Relaxed structures: Fm-3m ErSb(100) on Fm-3m SrSe(100)

1 cell of ErSb(100) on 1 of SrSe(100), with [01-1] along [011]; the film is strained by +2.1% and +2.1% in the plane and −0.3% along its normal. The learned potential PET-MAD placed the film on the substrate, for up to three pairs of terminations. DFT then relaxed up to 6 Å on each side of the interface, with the rest of the substrate held and the rest of the film rigid, and the same atoms of each slab alone.

The interface (4 Er, 4 Sb, 6 Se and 6 Sr atoms), relaxed in r2SCAN+rVV10:
20
Lattice="4.4203 0 0 0 4.4203 0 0 0 43.2" pbc="T T F"
Se 0.001 0.004 7.566
Sr 2.212 2.214 7.647
Sr 0.005 0.005 10.685
Se 2.211 2.214 10.71
Se 0 0 13.821
Sr 2.21 2.21 13.821
Sr 0 0 16.947
Se 2.21 2.21 16.947
Sr 2.208 2.204 20.087
Se 4.418 4.414 20.052
Sr 4.418 4.408 23.154
Se 2.207 2.197 23.253
Er 2.207 2.193 26.259
Sb 4.417 4.403 26.326
Sb 2.209 2.19 29.348
Er 4.419 4.4 29.353
Er 2.21 2.19 32.438
Sb 4.418 4.4 32.364
Er 4.415 4.402 35.349
Sb 2.206 2.191 35.586

The strained slab of Fm-3m ErSb(100) alone (4 Er and 4 Sb atoms), relaxed in r2SCAN+rVV10:
8
Lattice="4.4203 0 0 0 4.4203 0 0 0 23.04" pbc="T T F"
Sb 0.002 4.401 6.85
Er 2.212 2.191 7.094
Er 0.004 4.399 9.961
Sb 2.214 2.189 10.057
Sb 0.006 4.396 13.025
Er 2.218 2.186 13.099
Er 0.002 4.398 16.01
Sb 2.214 2.187 16.247
